Relaxed surfaces of KBiO2 (C2/c)

Miller indices refer to the conventional cell with roughly a = 7.8 Å, b = 7.9 Å, c = 6.0 Å, beta = 124.8°. A slab's termination, or an adsorbate's site, needn't be the most stable one. Unless it was free, the lattice is the bulk crystal's, which may come from another functional.

A (010) slab (6 Bi, 6 K and 12 O atoms), relaxed in r2SCAN+rVV10:
24
Lattice="5.9447 0 0 -1.4976 6.3927 0 0 0 25.3292" pbc="T T F"
K 4.458 0 7.791
Bi 0.737 3.196 7.888
O 2.655 1.947 8.285
O 4.764 4.446 8.285
O -0.284 1.955 9.216
O 1.759 4.438 9.216
Bi 3.71 3.196 9.576
K 1.486 0 9.794
K 0.737 3.196 11.632
Bi 4.458 0 11.816
O 2.501 1.224 12.164
O -1.026 5.169 12.164
O 5.473 1.224 13.165
O 1.947 5.169 13.165
Bi 1.486 0 13.514
K 3.71 3.196 13.697
K 4.458 0 15.535
Bi 0.737 3.196 15.754
O 2.688 1.955 16.113
O 4.731 4.438 16.113
O -0.317 1.947 17.044
O 1.792 4.446 17.044
Bi 3.71 3.196 17.441
K 1.486 0 17.538

A (110) slab (6 Bi, 6 K and 12 O atoms), relaxed in r2SCAN+rVV10:
24
Lattice="5.4966 0 0 -2.4048 5.4365 0 0 0 29.0836" pbc="T T F"
K 1.44 2.279 7.864
O 4.124 2.141 8.319
Bi -1.252 4.317 9.045
O 2.162 4.475 9.067
Bi 4.274 1.071 10.101
O 0.859 0.923 10.172
O -1.031 3.33 10.849
K 1.644 3.163 11.466
K -0.964 5.277 12.692
O 1.743 5.139 13.279
O 2.226 2.1 13.939
Bi 4.306 1.916 13.996
O -1.499 3.928 15.144
Bi 1.917 4.112 15.087
O 4.48 0.889 15.805
K 1.69 0.751 16.392
K -0.918 2.865 17.618
O 1.757 2.698 18.235
O -0.133 5.105 18.911
Bi 1.949 4.956 18.982
O 4.061 1.553 20.016
Bi 1.979 1.711 20.038
O 2.099 3.887 20.765
K -0.714 3.749 21.22
